Relaxed surfaces of BaLa2ZnTe5 (I4/mcm)

Miller indices refer to the conventional cell with roughly a = 8.9 Å, c = 15.4 Å. A slab's termination, or an adsorbate's site, needn't be the most stable one. Unless it was free, the lattice is the bulk crystal's, which may come from another functional.

A (112) slab (6 Ba, 12 La, 30 Te and 6 Zn atoms), relaxed in r2SCAN with the first 24 atoms held:
54
Lattice="9.9314 0 0 0 12.5273 0 0 0 30.3825" pbc="T T F"
Te 9.559 3.132 12.368
Te 2.031 0 12.761
Zn 6.996 3.132 12.761
Te 2.031 6.264 12.761
Zn 6.996 9.396 12.761
Te 4.434 9.396 13.154
La 1.287 9.396 13.676
Te 8.347 7.475 13.859
Te 8.347 11.316 13.859
Te 2.907 3.132 15.033
Ba 5.021 0 15.191
La 0.055 1.179 15.191
La 0.055 5.084 15.191
Ba 5.021 6.264 15.191
Te 7.136 3.132 15.349
Te 1.695 7.475 16.524
Te 1.695 11.316 16.524
La 8.755 9.396 16.706
Te 5.608 9.396 17.229
Te 8.012 0 17.622
Zn 3.046 3.132 17.622
Te 8.012 6.264 17.622
Zn 3.046 9.396 17.622
Te 0.484 3.132 18.015
Te 6.088 6.314 8.118
Te 8.352 2.306 8.162
Zn 0.805 2.949 8.578
Te 2.828 1.297 8.848
La 5.487 3.46 8.912
Te 2.24 5.046 8.964
Te 6.708 9.63 10.109
Te 1.389 9.408 10.226
Ba 8.985 6.493 10.371
La 4.027 7.363 10.351
Ba 9.1 12.373 10.539
La 3.934 11.365 10.597
Te 5.73 1.236 11.557
La 2.799 3.153 11.785
Te 5.632 5.086 11.804
La 7.243 3.153 18.597
Te 4.41 5.086 18.578
Te 4.312 1.236 18.825
La 6.108 11.365 19.785
Ba 0.943 12.373 19.843
Ba 1.057 6.493 20.011
La 6.015 7.363 20.031
Te 8.653 9.408 20.157
Te 3.335 9.63 20.274
Te 7.802 5.046 21.419
Te 7.215 1.297 21.535
La 4.555 3.46 21.47
Zn 9.237 2.949 21.804
Te 1.69 2.306 22.221
Te 3.955 6.314 22.264

A (112) slab (6 Ba, 12 La, 30 Te and 6 Zn atoms), relaxed in r2SCAN with the first 21 atoms held:
54
Lattice="9.9314 0 0 0 12.5273 0 0 0 30.2" pbc="T T F"
Te 3.615 1.211 12.578
Te 3.615 5.053 12.578
La 0.744 3.132 12.761
Te 7.528 3.132 13.283
Te 0 0 13.676
Zn 4.966 3.132 13.676
Te 0 6.264 13.676
Zn 4.966 9.396 13.676
Te 2.403 9.396 14.069
La 9.188 9.396 14.591
Te 6.317 7.475 14.774
Te 6.317 11.316 14.774
Te 0.876 3.132 15.948
Ba 2.991 0 16.107
La 7.956 1.179 16.107
La 7.956 5.084 16.107
Ba 2.991 6.264 16.107
Te 5.105 3.132 16.265
Te 9.596 7.475 17.439
Te 9.596 11.316 17.439
La 6.725 9.396 17.622
La 4.464 9.396 8.149
Te 1.449 9.396 8.586
Te 4.08 0.016 8.752
Te 4.08 6.248 8.752
Zn 7.768 9.396 8.811
Te 6.284 3.132 9.074
Te 0.413 1.225 9.792
La 3.254 3.132 9.765
Te 0.413 5.038 9.792
Zn 8.641 3.132 9.86
Te 4.867 9.396 11.133
La 1.909 7.447 11.23
La 1.909 11.344 11.23
Ba 6.913 0.008 11.401
Ba 6.913 6.255 11.401
Te 8.984 9.396 11.38
Te 3.555 9.396 17.936
Te 5.937 0.013 18.356
Te 5.937 6.25 18.356
Zn 0.941 3.132 18.596
Zn 1.032 9.396 18.801
Te 8.243 3.132 18.892
Te 2.165 1.103 19.654
Te 2.165 5.161 19.654
La 4.949 3.132 19.825
Ba 8.668 6.362 20.62
La 4.129 7.347 20.647
La 4.129 11.444 20.647
Ba 8.668 12.429 20.62
Te 6.698 9.396 20.959
Te 1.47 9.396 21.371
Te 5.778 1.11 22.15
Te 5.778 5.154 22.15

A (112) slab (6 Ba, 12 La, 30 Te and 6 Zn atoms), relaxed in r2SCAN with the first 21 atoms held:
54
Lattice="9.9314 0 0 0 12.5273 0 0 0 30.2" pbc="T T F"
Te 3.615 1.211 12.578
Te 3.615 5.053 12.578
La 0.744 3.132 12.761
Te 7.528 3.132 13.283
Te 0 0 13.676
Zn 4.966 3.132 13.676
Te 0 6.264 13.676
Zn 4.966 9.396 13.676
Te 2.403 9.396 14.069
La 9.188 9.396 14.591
Te 6.317 7.475 14.774
Te 6.317 11.316 14.774
Te 0.876 3.132 15.948
Ba 2.991 0 16.107
La 7.956 1.179 16.107
La 7.956 5.084 16.107
Ba 2.991 6.264 16.107
Te 5.105 3.132 16.265
Te 9.596 7.475 17.439
Te 9.596 11.316 17.439
La 6.725 9.396 17.622
La 4.43 9.396 8.142
Te 1.413 9.396 8.621
Te 4.057 0.008 8.746
Te 4.057 6.256 8.746
Zn 7.675 9.396 8.888
Te 6.297 3.132 9.113
Te 0.419 1.221 9.8
La 3.262 3.132 9.757
Zn 8.662 3.132 9.844
Te 0.419 5.042 9.8
Te 4.863 9.396 11.132
La 1.915 7.447 11.223
La 1.915 11.344 11.223
Ba 6.888 0.035 11.378
Ba 6.888 6.229 11.378
Te 8.966 9.396 11.379
Te 3.551 9.396 17.932
Te 5.941 0.018 18.36
Te 5.941 6.246 18.36
Zn 0.944 3.132 18.594
Zn 1.032 9.396 18.796
Te 8.25 3.132 18.896
Te 2.167 1.101 19.651
Te 2.167 5.163 19.651
La 4.955 3.132 19.809
Ba 8.681 6.365 20.62
La 4.128 7.349 20.642
La 4.128 11.442 20.642
Ba 8.681 12.426 20.62
Te 6.697 9.396 20.95
Te 1.464 9.396 21.37
Te 5.784 1.108 22.138
Te 5.784 5.156 22.138

A (001) slab (4 Ba, 8 La, 20 Te and 4 Zn atoms), relaxed in r2SCAN with the first 14 atoms held:
36
Lattice="8.8582 0 0 0 8.8582 0 0 0 31.2143" pbc="T T F"
Te 0 0 13.494
La 3.049 1.381 13.494
La 7.478 3.049 13.494
Te 4.429 4.429 13.494
La 1.381 5.81 13.494
La 5.81 7.478 13.494
Te 5.787 1.358 15.607
Te 1.358 3.071 15.607
Te 7.5 5.787 15.607
Te 3.071 7.5 15.607
Ba 0 0 17.348
Zn 4.429 0 17.348
Zn 0 4.429 17.348
Ba 4.429 4.429 17.348
Te 7.224 2.741 7.91
Te 6.064 7.17 7.91
Ba 8.52 0.063 9.784
Zn 8.337 3.82 9.786
Ba 4.767 4.492 9.784
Zn 4.95 8.249 9.786
Te 1.482 3.148 11.286
Te 2.948 7.577 11.286
Te 5.66 1.323 11.451
Te 7.627 5.752 11.451
Te 3.064 1.574 18.941
Te 1.365 6.003 18.941
Te 7.691 2.915 19.148
Te 5.596 7.344 19.148
La 5.755 1.179 20.967
La 7.533 5.608 20.967
La 1.754 2.26 21.689
La 2.676 6.689 21.689
Te 4.678 4.186 21.761
Te 8.61 8.615 21.761
Te 3.765 0.325 23.22
Te 0.665 4.754 23.22

A (102) slab (8 Ba, 16 La, 40 Te and 8 Zn atoms), relaxed in r2SCAN with the first 36 atoms held:
72
Lattice="8.8582 0 0 0 23.4834 0 0 0 26.334" pbc="T T F"
La 7.478 9.442 10.807
La 1.381 21.183 10.807
Te 7.5 5.989 11.011
Te 1.358 17.73 11.011
Te 3.071 0.362 11.292
Te 5.787 12.104 11.292
Ba 0 2.529 11.713
Zn 4.429 2.529 11.713
Te 4.429 8.4 11.713
Ba 0 14.271 11.713
Zn 4.429 14.271 11.713
Te 4.429 20.142 11.713
Te 3.071 4.697 12.135
Te 5.787 16.438 12.135
Te 1.358 10.812 12.416
Te 7.5 22.554 12.416
La 1.381 7.359 12.62
La 7.478 19.1 12.62
La 5.81 6.1 13.714
La 3.049 17.842 13.714
Te 5.787 2.647 13.918
Te 3.071 14.389 13.918
Te 7.5 8.762 14.199
Te 1.358 20.504 14.199
Te 0 5.059 14.621
Zn 0 10.93 14.621
Ba 4.429 10.93 14.621
Te 0 16.801 14.621
Zn 0 22.671 14.621
Ba 4.429 22.671 14.621
Te 1.358 1.355 15.042
Te 7.5 13.097 15.042
Te 3.071 7.471 15.323
Te 5.787 19.212 15.323
La 3.049 4.017 15.527
La 5.81 15.759 15.527
Te 1.689 4.058 7.791
Te 7.169 15.799 7.791
Te 5.461 9.681 7.998
Te 3.397 21.423 7.998
La 2.668 1.07 8.264
La 6.191 12.812 8.264
Te 8.74 0.076 8.913
Te 0.118 11.818 8.913
Ba 4.34 6.067 9.111
Ba 4.518 17.809 9.111
Te 5.563 2.432 9.298
Zn 0.553 5.66 9.298
Te 1.27 8.123 9.278
Te 3.295 14.173 9.298
Zn 8.305 17.401 9.298
Te 7.588 19.864 9.278
La 3.056 10.796 9.771
La 5.802 22.538 9.771
La 7.485 2.663 16.563
La 1.373 14.405 16.563
Zn 4.983 7.799 17.036
Te 1.134 11.028 17.036
Zn 3.876 19.541 17.036
Te 7.724 22.769 17.036
Te 5.699 5.336 17.056
Te 3.159 17.078 17.056
Ba 8.769 7.392 17.223
Ba 0.089 19.134 17.223
Te 4.547 1.641 17.421
Te 4.311 13.383 17.421
La 1.761 0.647 18.07
La 7.097 12.389 18.07
Te 1.032 3.778 18.336
Te 7.826 15.52 18.336
Te 6.118 9.402 18.543
Te 2.74 21.143 18.543

A (213) slab (8 Ba, 16 La, 40 Te and 8 Zn atoms), relaxed in r2SCAN with the first 35 atoms held:
72
Lattice="9.9314 0 0 3.9504 19.4095 0 0 0 29.9673" pbc="T T F"
Zn 1.015 1.815 12.631
Ba 2.991 11.519 12.631
Te 9.596 6.294 12.655
La 7.956 12.661 12.926
Te 8.384 1.716 13.011
Te 6.317 19.09 13.212
La 6.725 8.108 13.313
Te 10.807 14.591 13.262
Te 5.981 4.847 13.415
La 5.237 1.585 13.517
Te 9.596 10.013 13.618
Te 5.105 14.512 13.568
Te 3.578 7.977 13.819
La 7.956 16.442 13.904
Te 2.366 3.399 14.175
Zn 10.947 7.879 14.199
Ba 12.922 17.584 14.199
Te 5.981 10.911 14.984
Ba 8.972 4.238 15.768
Zn 10.947 13.943 15.768
Te 9.596 18.422 15.793
La 4.006 5.38 16.063
Te 8.384 13.844 16.148
Te 12.298 11.808 16.35
Te 6.857 7.31 16.399
La 2.774 0.827 16.45
Te 5.981 16.975 16.552
Te 11.086 7.231 16.705
La 5.237 13.714 16.654
Te 5.645 2.732 16.755
Te 9.559 0.696 16.956
La 4.006 9.16 17.041
Zn 6.996 0.597 17.337
Ba 8.972 10.302 17.337
Te 12.298 15.528 17.312
Te 10.107 17.874 8.028
Te 2.382 8.359 9.722
Ba 7.278 18.853 9.798
Te 6.828 7.092 9.894
La 7.802 0.318 9.955
Te 0.622 2.463 9.982
Te 3.663 17.102 9.956
Zn 4.838 8.765 10.1
La 10.62 15.576 10.149
Te 5.297 2.445 10.191
Te 10.22 12.268 10.195
La 9.378 9.283 10.505
Te 7.536 15.22 10.684
Te 6.267 10.748 10.926
La 7.883 4.249 11.018
Ba 3.068 5.267 11.299
Zn 5.266 16.021 11.528
Te 9.998 18.176 12.014
Te 1.976 3.676 17.909
Zn 6.647 5.629 18.358
Te 5.591 11.095 18.972
Te 4.449 6.582 19.195
Ba 9.35 16.337 19.236
La 3.992 17.478 19.167
Zn 7.279 13.021 19.292
Te 2.706 0.014 19.725
Te 11.848 9.486 19.695
La 2.755 12.952 19.657
Te 8.359 4.757 19.925
La 1.369 6.311 19.858
Te 5.58 14.802 19.871
Te 7.302 0.204 19.972
La 10.147 2.097 19.99
Te 9.628 12.798 19.973
Ba 4.677 2.914 20.212
Te 12.202 15.734 21.175
Te 1.853 3.983 21.924
